Relaxed structures from a DFT study of an adatom of K on free-standing monolayer phosphorene

They can include metastable forms and reference structures, such as a clean host or a free molecule. Learned potentials proposed many of the starting structures, and made any amorphous part.

A slab (KP144, charge -1), relaxed in HSE06:
145
Lattice="19.7035 0 0 0 27.4992 0 0 0 18" pbc="T T F"
P 18.062 2.751 6.734
P 16.426 22.484 6.721
P 19.698 22.484 6.721
P 1.629 25.624 6.732
P 14.791 25.624 6.732
P 18.062 25.628 6.664
P 16.428 27.093 6.692
P 19.695 27.093 6.692
P 1.627 2.719 6.794
P 4.918 2.709 6.823
P 8.21 2.709 6.829
P 11.501 2.709 6.822
P 14.793 2.72 6.793
P 0.003 4.206 6.81
P 3.276 4.177 6.838
P 9.855 4.175 6.85
P 13.144 4.177 6.837
P 16.417 4.206 6.809
P 1.638 16.442 6.848
P 14.782 16.442 6.847
P 18.062 16.439 6.843
P 3.278 17.911 6.827
P 6.565 17.914 6.836
P 9.855 17.914 6.836
P 13.141 17.911 6.827
P 16.423 17.908 6.814
P 19.7 17.908 6.814
P 1.641 21.025 6.768
P 4.919 21.045 6.792
P 8.21 21.043 6.795
P 11.501 21.045 6.792
P 14.779 21.025 6.768
P 18.062 21.014 6.757
P 3.271 22.507 6.77
P 6.565 22.51 6.784
P 9.855 22.51 6.784
P 13.149 22.507 6.769
P 4.918 25.629 6.768
P 8.21 25.628 6.778
P 11.502 25.629 6.767
P 3.27 27.094 6.762
P 6.564 27.096 6.784
P 9.855 27.096 6.784
P 13.149 27.094 6.761
P 6.564 4.175 6.85
P 1.636 7.292 6.877
P 4.92 7.288 6.89
P 8.21 7.286 6.895
P 11.499 7.288 6.89
P 14.784 7.291 6.876
P 18.062 7.294 6.866
P 3.279 8.756 6.899
P 6.566 8.752 6.904
P 9.854 8.752 6.904
P 13.141 8.756 6.899
P 16.422 8.76 6.89
P 19.701 8.761 6.89
P 1.638 11.864 6.894
P 4.922 11.865 6.901
P 8.21 11.865 6.904
P 11.498 11.865 6.901
P 14.782 11.864 6.894
P 18.062 11.863 6.889
P 3.279 13.331 6.889
P 6.566 13.33 6.894
P 9.854 13.33 6.894
P 13.14 13.331 6.889
P 16.422 13.332 6.882
P 19.701 13.332 6.882
P 4.922 16.446 6.856
P 8.21 16.449 6.858
P 11.497 16.446 6.856
P 16.444 0.419 8.812
P 19.679 0.419 8.812
P 18.062 1.901 8.841
P 16.423 23.313 8.826
P 19.701 23.313 8.826
P 1.612 24.806 8.834
P 14.807 24.806 8.834
P 18.062 24.762 8.779
P 3.264 0.39 8.862
P 6.562 0.392 8.875
P 9.858 0.392 8.875
P 13.156 0.39 8.861
P 1.627 1.865 8.882
P 4.912 1.855 8.892
P 8.21 1.858 8.897
P 11.508 1.855 8.892
P 14.792 1.866 8.881
P 3.271 4.97 8.937
P 6.563 4.97 8.941
P 9.857 4.97 8.941
P 13.149 4.97 8.937
P 16.429 4.973 8.934
P 19.694 4.973 8.934
P 1.636 15.647 8.947
P 4.921 15.646 8.947
P 8.21 15.646 8.947
P 11.499 15.646 8.947
P 14.784 15.647 8.947
P 18.062 15.647 8.948
P 3.273 18.771 8.898
P 6.563 18.773 8.902
P 9.856 18.773 8.901
P 13.146 18.771 8.898
P 16.425 18.765 8.894
P 19.698 18.765 8.894
P 1.63 20.236 8.875
P 4.917 20.238 8.881
P 8.21 20.238 8.882
P 11.503 20.238 8.881
P 14.789 20.236 8.874
P 18.062 20.234 8.877
P 3.264 23.346 8.854
P 6.561 23.343 8.861
P 9.859 23.343 8.861
P 13.156 23.346 8.853
P 4.912 24.808 8.851
P 8.21 24.807 8.859
P 11.507 24.808 8.851
P 1.631 6.439 8.956
P 4.917 6.436 8.96
P 8.21 6.435 8.963
P 11.503 6.435 8.96
P 14.789 6.439 8.956
P 18.062 6.446 8.954
P 3.277 9.575 8.985
P 6.565 9.574 8.985
P 9.855 9.574 8.984
P 13.142 9.575 8.985
P 16.424 9.574 8.986
P 19.699 9.574 8.986
P 1.635 11.044 8.983
P 4.921 11.043 8.984
P 8.21 11.041 8.984
P 11.499 11.043 8.984
P 14.784 11.043 8.983
P 18.062 11.045 8.983
P 3.277 14.178 8.964
P 6.565 14.179 8.965
P 9.854 14.179 8.964
P 13.142 14.178 8.964
P 16.423 14.177 8.964
P 19.7 14.177 8.964
K 18.062 26.634 11.336

A slab (KP144, charge -2, net moment 1 μB), relaxed in r2SCAN+rVV10:
145
Lattice="19.7268 0 0 0 27.5215 0 0 0 18" pbc="T T F"
P 18.085 2.723 6.689
P 0.005 4.18 6.729
P 16.438 4.18 6.728
P 14.798 7.294 6.749
P 18.085 7.295 6.735
P 18.086 25.622 6.709
P 16.448 27.086 6.716
P 19.722 27.087 6.714
P 1.634 2.695 6.753
P 4.936 2.683 6.782
P 8.222 2.681 6.782
P 11.505 2.683 6.779
P 14.805 2.698 6.751
P 3.289 4.151 6.762
P 6.581 4.15 6.769
P 9.862 4.152 6.765
P 13.149 4.153 6.759
P 1.642 7.293 6.752
P 4.936 7.289 6.763
P 8.222 7.286 6.756
P 11.504 7.289 6.757
P 0 8.763 6.756
P 3.29 8.756 6.768
P 6.581 8.756 6.765
P 9.861 8.757 6.762
P 13.149 8.758 6.763
P 16.443 8.762 6.754
P 1.644 11.892 6.786
P 4.938 11.892 6.792
P 8.222 11.89 6.785
P 11.503 11.891 6.788
P 14.797 11.893 6.785
P 18.085 11.891 6.778
P 0 13.359 6.799
P 3.291 13.357 6.809
P 6.582 13.36 6.807
P 9.861 13.36 6.805
P 13.149 13.358 6.807
P 16.442 13.359 6.8
P 1.645 16.479 6.849
P 18.084 16.474 6.841
P 18.084 21.026 6.839
P 16.444 22.493 6.81
P 19.724 22.494 6.802
P 1.637 25.62 6.793
P 4.937 25.626 6.836
P 8.223 25.623 6.84
P 11.504 25.624 6.835
P 14.802 25.622 6.798
P 3.285 27.087 6.802
P 6.583 27.092 6.82
P 9.862 27.092 6.819
P 13.153 27.087 6.802
P 4.939 16.483 6.857
P 8.223 16.483 6.853
P 11.502 16.482 6.855
P 14.796 16.48 6.85
P -0.002 17.942 6.85
P 3.291 17.945 6.869
P 13.149 17.945 6.871
P 16.443 17.942 6.853
P 6.582 17.951 6.872
P 9.862 17.952 6.871
P 1.649 21.039 6.853
P 14.791 21.04 6.858
P 4.938 21.058 6.881
P 8.224 21.056 6.881
P 11.505 21.058 6.884
P 3.286 22.516 6.863
P 6.583 22.524 6.874
P 9.863 22.525 6.875
P 13.155 22.517 6.868
P 16.461 0.441 8.828
P 19.708 0.439 8.835
P 18.085 1.919 8.841
P 14.804 6.459 8.849
P 3.275 0.415 8.893
P 6.579 0.416 8.92
P 9.865 0.416 8.923
P 13.163 0.418 8.893
P 1.633 1.888 8.875
P 4.928 1.879 8.892
P 8.222 1.886 8.908
P 11.512 1.883 8.894
P 14.807 1.888 8.869
P 3.283 4.993 8.856
P 6.58 4.991 8.871
P 9.864 4.992 8.871
P 13.157 4.995 8.853
P 16.449 4.996 8.85
P 19.718 4.994 8.855
P 1.636 6.457 8.853
P 4.933 6.456 8.861
P 8.222 6.46 8.869
P 11.508 6.458 8.859
P 18.084 6.466 8.85
P 3.288 9.576 8.868
P 6.581 9.573 8.876
P 9.862 9.573 8.877
P 13.152 9.575 8.866
P 16.444 9.574 8.867
P 19.724 9.574 8.871
P 1.641 11.041 8.878
P 4.937 11.04 8.882
P 8.222 11.042 8.888
P 11.505 11.04 8.882
P 14.799 11.039 8.875
P 18.084 11.043 8.879
P -0.002 14.156 8.918
P 3.289 14.159 8.917
P 6.582 14.157 8.926
P 9.862 14.156 8.928
P 13.152 14.158 8.918
P 16.443 14.156 8.917
P 1.641 15.624 8.939
P 4.937 15.624 8.943
P 11.505 15.623 8.946
P 14.799 15.623 8.938
P 18.084 15.625 8.942
P -0.001 23.332 8.923
P 16.444 23.334 8.926
P 1.616 24.827 8.919
P 4.929 24.83 8.948
P 14.825 24.828 8.921
P 18.086 24.78 8.86
P 8.222 15.626 8.953
P 3.285 18.765 8.971
P 6.579 18.762 8.986
P 9.864 18.761 8.989
P 13.155 18.763 8.975
P 16.446 18.758 8.967
P 19.723 18.757 8.966
P 1.635 20.229 8.966
P 4.933 20.23 8.981
P 8.222 20.232 8.996
P 11.508 20.23 8.988
P 14.805 20.227 8.968
P 18.085 20.227 8.973
P 3.275 23.369 8.955
P 6.578 23.362 8.977
P 9.867 23.363 8.982
P 13.165 23.371 8.961
P 8.222 24.832 8.968
P 11.512 24.833 8.954
K 18.073 26.731 11.311

A slab (KP144, charge -2, net moment 1 μB), relaxed in r2SCAN+rVV10:
145
Lattice="19.7268 0 0 0 27.5215 0 0 0 18" pbc="T T F"
P 18.083 2.742 6.714
P 18.083 25.634 6.693
P 16.447 27.1 6.707
P 19.719 27.1 6.706
P 1.634 2.715 6.777
P 4.935 2.702 6.804
P 8.22 2.699 6.805
P 11.505 2.702 6.804
P 14.806 2.715 6.777
P 0.003 4.198 6.774
P 3.29 4.17 6.805
P 6.58 4.169 6.81
P 9.86 4.17 6.81
P 13.15 4.17 6.805
P 16.437 4.198 6.774
P 1.641 7.303 6.83
P 4.936 7.299 6.839
P 8.22 7.295 6.835
P 11.504 7.299 6.839
P 14.798 7.303 6.83
P 18.083 7.304 6.815
P -0.002 8.771 6.844
P 16.441 8.771 6.844
P 18.083 21.028 6.836
P 16.444 22.496 6.796
P 19.723 22.496 6.796
P 1.636 25.633 6.78
P 4.936 25.637 6.814
P 8.22 25.634 6.819
P 11.504 25.637 6.814
P 14.804 25.633 6.78
P 3.285 27.1 6.791
P 6.58 27.105 6.806
P 9.86 27.105 6.806
P 13.155 27.1 6.791
P 3.29 8.766 6.854
P 6.58 8.765 6.852
P 9.86 8.765 6.852
P 13.15 8.766 6.854
P 1.643 11.889 6.88
P 4.937 11.889 6.883
P 8.22 11.886 6.879
P 11.503 11.889 6.883
P 14.797 11.889 6.88
P 18.083 11.888 6.873
P -0.001 13.356 6.886
P 3.29 13.354 6.893
P 6.581 13.356 6.89
P 9.859 13.356 6.89
P 13.149 13.354 6.893
P 16.441 13.356 6.886
P 1.644 16.471 6.896
P 4.938 16.473 6.901
P 8.22 16.474 6.898
P 11.502 16.473 6.901
P 14.796 16.471 6.896
P 18.083 16.466 6.889
P 3.29 17.936 6.895
P 6.58 17.942 6.895
P 9.86 17.942 6.895
P 13.15 17.936 6.895
P 16.442 17.934 6.879
P 19.724 17.934 6.879
P 1.648 21.041 6.851
P 14.792 21.041 6.851
P 4.936 21.06 6.874
P 8.22 21.057 6.872
P 11.504 21.06 6.874
P 3.284 22.519 6.85
P 6.58 22.527 6.858
P 9.86 22.527 6.858
P 13.156 22.519 6.851
P 16.461 0.434 8.832
P 19.706 0.434 8.832
P 18.083 24.79 8.843
P 3.277 0.41 8.89
P 6.577 0.408 8.917
P 9.863 0.408 8.917
P 13.163 0.41 8.89
P 1.632 1.88 8.887
P 4.928 1.873 8.906
P 8.22 1.877 8.921
P 11.511 1.873 8.906
P 14.807 1.88 8.887
P 18.083 1.914 8.857
P 3.283 4.985 8.91
P 6.578 4.981 8.926
P 9.862 4.981 8.926
P 13.157 4.985 8.91
P 16.449 4.985 8.91
P 19.717 4.985 8.909
P 1.636 6.449 8.923
P 4.933 6.448 8.931
P 8.22 6.45 8.941
P 11.507 6.448 8.931
P 14.804 6.449 8.923
P 18.083 6.457 8.923
P 16.443 23.343 8.912
P 19.723 23.342 8.912
P 3.276 23.379 8.94
P 13.164 23.379 8.94
P 1.616 24.836 8.903
P 4.929 24.84 8.928
P 8.22 24.84 8.946
P 11.511 24.84 8.929
P 14.824 24.836 8.903
P 3.288 9.576 8.959
P 6.579 9.573 8.968
P 9.861 9.573 8.968
P 13.151 9.576 8.959
P 16.443 9.574 8.962
P 19.723 9.574 8.962
P 1.641 11.041 8.972
P 4.936 11.041 8.977
P 8.22 11.042 8.984
P 11.504 11.041 8.977
P 14.799 11.041 8.972
P 18.083 11.043 8.975
P 3.289 14.177 8.994
P 6.58 14.175 9.002
P 9.86 14.175 9.003
P 13.151 14.177 8.994
P 16.442 14.174 8.995
P 19.724 14.174 8.995
P 1.641 15.643 8.997
P 4.936 15.643 9.001
P 8.22 15.645 9.01
P 11.504 15.643 9.001
P 14.798 15.642 8.997
P 18.083 15.644 9.001
P 3.285 18.782 8.987
P 6.578 18.781 9
P 9.862 18.781 9
P 13.154 18.782 8.987
P 16.445 18.775 8.984
P 19.722 18.775 8.983
P 1.636 20.245 8.968
P 4.933 20.248 8.983
P 8.22 20.25 8.993
P 11.507 20.248 8.983
P 14.804 20.245 8.968
P 18.083 20.245 8.975
P 6.576 23.372 8.96
P 9.864 23.372 8.96
K 18.084 26.718 11.307

A slab (KP144, charge -2, net moment 1 μB), relaxed in r2SCAN+rVV10:
145
Lattice="19.7268 0 0 0 27.5215 0 0 0 18" pbc="T T F"
P 1.636 25.643 6.708
P 18.091 25.643 6.708
P 0 27.111 6.686
P 1.639 2.739 6.786
P 4.926 2.715 6.837
P 8.223 2.707 6.841
P 11.504 2.707 6.841
P 14.8 2.715 6.837
P 18.088 2.739 6.786
P 0 4.208 6.835
P 3.29 4.195 6.846
P 16.437 4.195 6.846
P 1.645 21.021 6.826
P 18.082 21.021 6.826
P 0 22.477 6.751
P 3.277 22.504 6.812
P 6.578 22.518 6.836
P 9.863 22.521 6.834
P 13.149 22.518 6.835
P 16.45 22.504 6.81
P 4.929 25.644 6.792
P 8.224 25.639 6.805
P 11.503 25.639 6.804
P 14.798 25.644 6.791
P 3.28 27.11 6.771
P 6.579 27.108 6.804
P 9.863 27.11 6.806
P 13.148 27.108 6.803
P 16.447 27.11 6.771
P 6.579 4.174 6.865
P 9.863 4.177 6.86
P 13.148 4.175 6.865
P 1.64 7.307 6.905
P 4.932 7.304 6.917
P 8.222 7.298 6.912
P 11.504 7.298 6.912
P 14.794 7.304 6.916
P 18.087 7.307 6.905
P 0 8.776 6.932
P 3.286 8.77 6.937
P 6.58 8.767 6.936
P 9.863 8.767 6.93
P 13.146 8.767 6.935
P 16.441 8.77 6.936
P 1.641 16.456 6.928
P 4.933 16.461 6.934
P 8.223 16.463 6.928
P 11.504 16.462 6.928
P 14.794 16.461 6.934
P 18.086 16.456 6.928
P 0 17.923 6.892
P 3.284 17.923 6.906
P 6.578 17.928 6.911
P 9.863 17.932 6.905
P 13.148 17.928 6.91
P 16.443 17.923 6.905
P 4.933 21.05 6.853
P 14.794 21.05 6.852
P 8.223 21.051 6.856
P 11.504 21.051 6.855
P 1.641 11.881 6.958
P 4.933 11.883 6.961
P 8.223 11.881 6.953
P 11.503 11.881 6.953
P 14.794 11.883 6.961
P 18.085 11.881 6.958
P 0 13.349 6.955
P 3.286 13.347 6.959
P 6.579 13.347 6.957
P 13.147 13.347 6.957
P 16.441 13.347 6.959
P 9.863 13.35 6.95
P 0 0.443 8.832
P 1.623 24.807 8.842
P 18.103 24.806 8.842
P 3.261 0.396 8.891
P 6.573 0.393 8.914
P 9.864 0.392 8.93
P 13.154 0.393 8.914
P 16.466 0.396 8.891
P 1.641 1.889 8.9
P 4.92 1.853 8.925
P 8.22 1.86 8.941
P 11.507 1.86 8.941
P 14.807 1.853 8.925
P 18.086 1.889 8.9
P 0 23.327 8.883
P 3.277 23.361 8.911
P 6.573 23.368 8.928
P 9.864 23.364 8.94
P 13.154 23.368 8.927
P 16.45 23.36 8.91
P 4.921 24.831 8.899
P 8.221 24.833 8.923
P 11.507 24.833 8.922
P 14.806 24.831 8.898
P 0 4.976 8.98
P 3.28 4.975 8.97
P 6.577 4.972 8.979
P 9.863 4.971 8.987
P 13.15 4.972 8.979
P 16.447 4.976 8.97
P 1.639 6.445 9
P 4.93 6.438 8.999
P 8.222 6.44 9.007
P 11.505 6.44 9.007
P 14.797 6.438 8.999
P 18.087 6.445 9
P 3.286 9.577 9.047
P 6.58 9.577 9.045
P 9.863 9.574 9.05
P 13.146 9.577 9.045
P 16.441 9.577 9.046
P 1.641 15.656 9.048
P 4.933 15.654 9.041
P 8.223 15.656 9.045
P 11.503 15.656 9.045
P 14.794 15.654 9.041
P 18.086 15.656 9.048
P 0 18.782 8.995
P 3.28 18.79 8.993
P 6.577 18.792 8.998
P 9.863 18.789 9.005
P 13.15 18.792 8.997
P 16.446 18.79 8.993
P 1.634 20.254 8.969
P 4.927 20.255 8.967
P 8.222 20.258 8.979
P 11.505 20.258 8.978
P 14.8 20.255 8.966
P 18.092 20.254 8.969
P 0 9.575 9.053
P 1.642 11.045 9.061
P 4.934 11.043 9.054
P 8.224 11.045 9.058
P 11.503 11.045 9.058
P 14.793 11.043 9.054
P 18.085 11.045 9.06
P 0 14.186 9.06
P 3.285 14.188 9.054
P 6.58 14.188 9.054
P 9.863 14.186 9.058
P 13.147 14.187 9.054
P 16.441 14.188 9.054
K -0.001 26.06 11.314

A slab (KP144, charge -2, net moment 3 μB), relaxed in r2SCAN+rVV10:
145
Lattice="19.7268 0 0 0 27.5215 0 0 0 18" pbc="T T F"
P 18.084 25.639 6.7
P 0.006 27.098 6.713
P 16.435 27.097 6.711
P 1.645 2.728 6.806
P 4.933 2.712 6.835
P 8.22 2.711 6.845
P 11.507 2.711 6.835
P 14.795 2.729 6.804
P 18.084 2.761 6.759
P 0.013 4.211 6.827
P 13.144 4.186 6.85
P 16.427 4.211 6.827
P 0.005 22.481 6.804
P 3.289 22.511 6.844
P 13.152 22.511 6.844
P 16.435 22.48 6.803
P 1.65 25.632 6.772
P 4.935 25.637 6.807
P 8.22 25.639 6.819
P 11.506 25.638 6.807
P 14.791 25.632 6.771
P 3.291 27.105 6.786
P 6.577 27.107 6.812
P 9.863 27.108 6.813
P 13.151 27.106 6.787
P 3.295 4.186 6.851
P 6.577 4.179 6.865
P 9.863 4.178 6.865
P 1.649 7.309 6.914
P 4.935 7.303 6.921
P 8.22 7.301 6.924
P 11.505 7.303 6.92
P 14.79 7.309 6.912
P 18.083 7.314 6.909
P 0.006 8.776 6.941
P 3.295 8.773 6.944
P 6.578 8.768 6.948
P 9.862 8.769 6.948
P 13.145 8.773 6.943
P 16.435 8.776 6.94
P 0.004 17.918 6.932
P 3.294 17.924 6.938
P 6.577 17.928 6.943
P 9.863 17.928 6.942
P 13.147 17.923 6.937
P 16.436 17.918 6.932
P 1.659 21.027 6.861
P 4.935 21.048 6.882
P 8.221 21.049 6.887
P 11.506 21.048 6.882
P 14.782 21.027 6.86
P 18.084 21.018 6.854
P 6.577 22.516 6.86
P 9.864 22.516 6.86
P 1.651 11.883 6.978
P 4.937 11.883 6.98
P 8.22 11.882 6.981
P 11.504 11.883 6.978
P 14.79 11.883 6.977
P 18.084 11.885 6.978
P 0.005 13.348 6.982
P 3.294 13.349 6.983
P 9.862 13.35 6.983
P 13.146 13.35 6.981
P 16.436 13.348 6.982
P 6.578 13.35 6.984
P 1.652 16.456 6.96
P 4.937 16.459 6.963
P 8.22 16.461 6.966
P 11.503 16.458 6.961
P 14.789 16.455 6.958
P 18.084 16.454 6.958
P 16.449 0.428 8.827
P 19.717 0.427 8.83
P 18.084 24.782 8.82
P 3.28 0.393 8.907
P 6.573 0.397 8.928
P 9.867 0.397 8.929
P 13.159 0.395 8.907
P 1.644 1.871 8.911
P 4.925 1.861 8.936
P 8.22 1.862 8.944
P 11.514 1.862 8.936
P 14.796 1.872 8.909
P 18.084 1.897 8.865
P 0.007 23.343 8.903
P 16.433 23.343 8.903
P 3.282 23.373 8.944
P 13.16 23.374 8.944
P 1.629 24.833 8.901
P 4.926 24.839 8.929
P 8.22 24.837 8.939
P 11.514 24.84 8.929
P 14.813 24.834 8.901
P -0.001 4.976 8.961
P 3.287 4.969 8.979
P 6.575 4.969 8.989
P 9.865 4.969 8.989
P 13.153 4.968 8.978
P 16.441 4.975 8.961
P 1.646 6.439 9.003
P 4.931 6.436 9.014
P 8.22 6.435 9.016
P 11.509 6.435 9.013
P 14.794 6.438 9.001
P 18.083 6.442 8.993
P 0.003 18.785 9.018
P 3.291 18.789 9.03
P 6.576 18.792 9.036
P 9.865 18.792 9.035
P 13.15 18.789 9.029
P 16.438 18.785 9.017
P 18.084 20.25 8.984
P 1.645 20.253 8.99
P 4.932 20.259 9.007
P 8.22 20.258 9.01
P 11.509 20.26 9.007
P 14.796 20.254 8.99
P 6.573 23.372 8.956
P 9.868 23.373 8.957
P 0.003 9.572 9.054
P 3.292 9.571 9.063
P 6.577 9.57 9.067
P 9.864 9.57 9.066
P 13.148 9.57 9.061
P 16.437 9.571 9.053
P 1.648 11.039 9.074
P 4.935 11.039 9.081
P 8.22 11.038 9.082
P 11.506 11.039 9.079
P 14.792 11.038 9.072
P 18.083 11.038 9.068
P 0.003 14.183 9.078
P 3.292 14.183 9.086
P 6.578 14.183 9.09
P 9.863 14.182 9.089
P 13.148 14.183 9.084
P 16.437 14.184 9.077
P 1.649 15.651 9.072
P 4.935 15.652 9.079
P 8.221 15.652 9.081
P 11.505 15.652 9.078
P 14.791 15.651 9.071
P 18.084 15.65 9.066
K 18.077 26.708 11.3

A slab (KP144, charge -1), relaxed in HSE06:
145
Lattice="19.7035 0 0 0 27.4992 0 0 0 18" pbc="T T F"
P 1.627 2.716 6.735
P 18.058 2.716 6.737
P 1.63 11.867 6.749
P 18.055 11.867 6.749
P 3.27 13.336 6.746
P 16.415 13.336 6.745
P 19.694 13.336 6.741
P 1.63 16.456 6.735
P 4.911 16.461 6.744
P 8.198 16.465 6.749
P 11.486 16.465 6.748
P 14.774 16.461 6.743
P 18.055 16.456 6.735
P 3.268 17.927 6.733
P 6.552 17.93 6.747
P 13.132 17.93 6.746
P 16.416 17.927 6.733
P 19.695 17.925 6.722
P 1.636 21.025 6.719
P 18.05 21.025 6.718
P 4.908 21.053 6.746
P 14.777 21.054 6.745
P 3.259 22.512 6.732
P 16.426 22.512 6.732
P 19.695 22.482 6.673
P 1.625 25.627 6.684
P 18.061 25.63 6.686
P 3.262 27.095 6.74
P 16.423 27.096 6.743
P 19.695 27.093 6.674
P 4.903 2.694 6.785
P 8.197 2.691 6.8
P 11.487 2.691 6.8
P 14.78 2.694 6.786
P 3.273 4.174 6.771
P 6.551 4.155 6.796
P 9.842 4.157 6.799
P 13.132 4.155 6.795
P 16.412 4.174 6.772
P 19.694 4.186 6.76
P 1.629 7.28 6.764
P 4.91 7.276 6.778
P 8.197 7.274 6.787
P 11.487 7.274 6.787
P 14.774 7.277 6.778
P 18.056 7.279 6.765
P 3.27 8.746 6.768
P 6.554 8.742 6.776
P 9.842 8.739 6.778
P 13.129 8.742 6.775
P 16.414 8.746 6.768
P 19.694 8.749 6.763
P 4.911 11.868 6.756
P 8.198 11.869 6.761
P 11.486 11.869 6.76
P 14.773 11.868 6.755
P 6.554 13.336 6.753
P 9.842 13.335 6.756
P 13.13 13.336 6.752
P 9.842 17.932 6.751
P 8.196 21.056 6.758
P 11.488 21.056 6.757
P 6.55 22.521 6.761
P 9.842 22.522 6.767
P 13.134 22.521 6.76
P 4.903 25.625 6.755
P 8.197 25.624 6.777
P 11.488 25.624 6.777
P 14.782 25.626 6.755
P 6.55 27.089 6.776
P 9.842 27.091 6.787
P 13.134 27.09 6.777
P 3.244 0.399 8.848
P 19.694 0.444 8.794
P 1.63 1.893 8.844
P 18.055 1.894 8.845
P 13.131 9.583 8.85
P 4.91 11.05 8.842
P 8.197 11.049 8.842
P 11.486 11.049 8.842
P 14.774 11.05 8.841
P 1.629 11.051 8.843
P 18.056 11.051 8.842
P 3.268 14.169 8.83
P 6.553 14.17 8.831
P 9.842 14.172 8.831
P 13.131 14.17 8.83
P 16.417 14.169 8.829
P 19.694 14.168 8.83
P 1.628 15.637 8.829
P 4.909 15.636 8.829
P 8.197 15.637 8.828
P 11.487 15.637 8.827
P 14.775 15.637 8.827
P 18.056 15.637 8.829
P 19.694 18.745 8.822
P 3.263 18.752 8.824
P 6.549 18.756 8.828
P 9.842 18.756 8.83
P 13.136 18.756 8.827
P 16.421 18.752 8.823
P 1.623 20.218 8.828
P 4.903 20.221 8.83
P 8.195 20.221 8.834
P 11.49 20.221 8.833
P 14.781 20.221 8.828
P 18.062 20.218 8.826
P 3.26 23.324 8.838
P 6.544 23.335 8.848
P 13.14 23.335 8.847
P 16.425 23.325 8.837
P 19.695 23.289 8.798
P 1.609 24.772 8.793
P 4.896 24.801 8.843
P 14.788 24.801 8.842
P 18.077 24.772 8.793
P 6.544 0.397 8.865
P 9.842 0.398 8.873
P 13.139 0.398 8.866
P 16.439 0.4 8.85
P 4.896 1.86 8.871
P 8.193 1.864 8.878
P 11.491 1.864 8.879
P 14.787 1.862 8.872
P 3.262 4.99 8.867
P 6.549 4.989 8.874
P 9.842 4.989 8.875
P 13.135 4.99 8.873
P 16.421 4.991 8.867
P 19.694 4.993 8.869
P 1.627 6.462 8.861
P 4.905 6.456 8.866
P 8.195 6.455 8.87
P 11.488 6.455 8.869
P 14.778 6.457 8.865
P 18.058 6.462 8.862
P 3.268 9.582 8.852
P 6.553 9.583 8.851
P 9.842 9.582 8.85
P 16.416 9.582 8.851
P 19.694 9.582 8.852
P 9.842 23.332 8.852
P 8.194 24.798 8.856
P 11.491 24.798 8.856
K 19.701 26.034 11.327

A slab (KP144, charge +1), relaxed in rev-vdW-DF2:
145
Lattice="19.8523 0 0 0 27.2467 0 0 0 18" pbc="T T F"
P 1.657 2.694 6.649
P 18.195 2.694 6.649
P 1.668 20.786 6.649
P 18.185 20.786 6.649
P 0 22.263 6.626
P 1.658 25.373 6.64
P 18.195 25.373 6.64
P 0 26.859 6.63
P 4.963 2.664 6.675
P 8.273 2.655 6.681
P 11.58 2.655 6.681
P 14.889 2.664 6.676
P 0 4.187 6.654
P 3.322 4.175 6.662
P 6.622 4.153 6.679
P 9.926 4.15 6.682
P 13.231 4.153 6.68
P 16.531 4.175 6.662
P 1.656 7.214 6.692
P 4.966 7.208 6.695
P 8.273 7.201 6.697
P 11.58 7.201 6.697
P 14.886 7.208 6.695
P 18.196 7.214 6.692
P 0 8.706 6.691
P 3.314 8.704 6.694
P 6.622 8.699 6.699
P 9.926 8.695 6.7
P 13.231 8.699 6.699
P 16.539 8.704 6.695
P 1.656 11.74 6.705
P 4.966 11.74 6.706
P 8.274 11.739 6.707
P 11.579 11.739 6.707
P 14.886 11.74 6.707
P 18.197 11.74 6.705
P 0 13.232 6.705
P 3.311 13.232 6.706
P 6.62 13.233 6.707
P 9.926 13.234 6.707
P 13.233 13.233 6.707
P 16.541 13.233 6.706
P 1.658 16.267 6.688
P 4.969 16.271 6.693
P 8.274 16.278 6.695
P 11.579 16.278 6.696
P 14.884 16.271 6.693
P 18.195 16.267 6.688
P 0 17.757 6.687
P 3.312 17.761 6.689
P 6.619 17.77 6.692
P 9.926 17.773 6.692
P 13.234 17.77 6.692
P 16.54 17.761 6.69
P 4.971 20.814 6.668
P 8.274 20.824 6.675
P 11.579 20.824 6.675
P 14.882 20.814 6.669
P 3.308 22.298 6.662
P 6.619 22.317 6.674
P 9.926 22.32 6.676
P 13.234 22.317 6.674
P 16.544 22.298 6.662
P 4.963 25.364 6.663
P 8.272 25.362 6.669
P 11.581 25.362 6.669
P 14.889 25.364 6.663
P 3.313 26.864 6.66
P 6.618 26.859 6.668
P 9.926 26.859 6.671
P 13.234 26.859 6.668
P 16.539 26.864 6.66
P 0 0.453 8.728
P 0 23.045 8.747
P 1.646 24.541 8.743
P 18.206 24.541 8.743
P 3.3 0.402 8.783
P 6.615 0.383 8.797
P 9.926 0.379 8.801
P 13.237 0.382 8.797
P 16.552 0.402 8.783
P 1.667 1.919 8.775
P 4.966 1.884 8.803
P 8.272 1.876 8.806
P 11.58 1.876 8.807
P 14.886 1.884 8.803
P 18.186 1.919 8.775
P 0 4.939 8.787
P 3.309 4.934 8.794
P 6.617 4.924 8.808
P 9.926 4.92 8.811
P 13.235 4.924 8.808
P 16.543 4.934 8.794
P 1.657 6.429 8.813
P 4.967 6.423 8.817
P 8.273 6.416 8.82
P 11.579 6.416 8.82
P 14.886 6.423 8.817
P 18.196 6.429 8.813
P 0 9.47 8.82
P 3.31 9.47 8.823
P 6.619 9.468 8.827
P 9.926 9.466 8.828
P 13.233 9.468 8.827
P 16.542 9.47 8.823
P 1.656 10.963 8.829
P 4.966 10.963 8.831
P 8.273 10.962 8.832
P 11.579 10.962 8.832
P 14.887 10.963 8.831
P 18.197 10.963 8.829
P 0 14.011 8.828
P 3.311 14.011 8.829
P 6.62 14.013 8.831
P 9.926 14.014 8.831
P 13.232 14.013 8.831
P 16.542 14.011 8.829
P 1.655 15.504 8.817
P 4.965 15.506 8.822
P 8.273 15.509 8.824
P 11.58 15.509 8.825
P 14.887 15.506 8.822
P 18.197 15.504 8.817
P 0 18.541 8.808
P 3.313 18.546 8.811
P 16.54 18.547 8.811
P 6.62 18.556 8.814
P 9.926 18.56 8.815
P 13.232 18.556 8.814
P 1.654 20.034 8.782
P 4.963 20.046 8.798
P 14.89 20.046 8.798
P 18.198 20.034 8.782
P 8.272 20.054 8.804
P 11.581 20.054 8.805
P 3.319 23.076 8.792
P 6.619 23.094 8.801
P 9.926 23.097 8.803
P 13.234 23.094 8.801
P 16.533 23.075 8.792
P 4.961 24.586 8.79
P 8.271 24.592 8.798
P 11.581 24.592 8.798
P 14.892 24.586 8.79
K 0 25.796 11.374
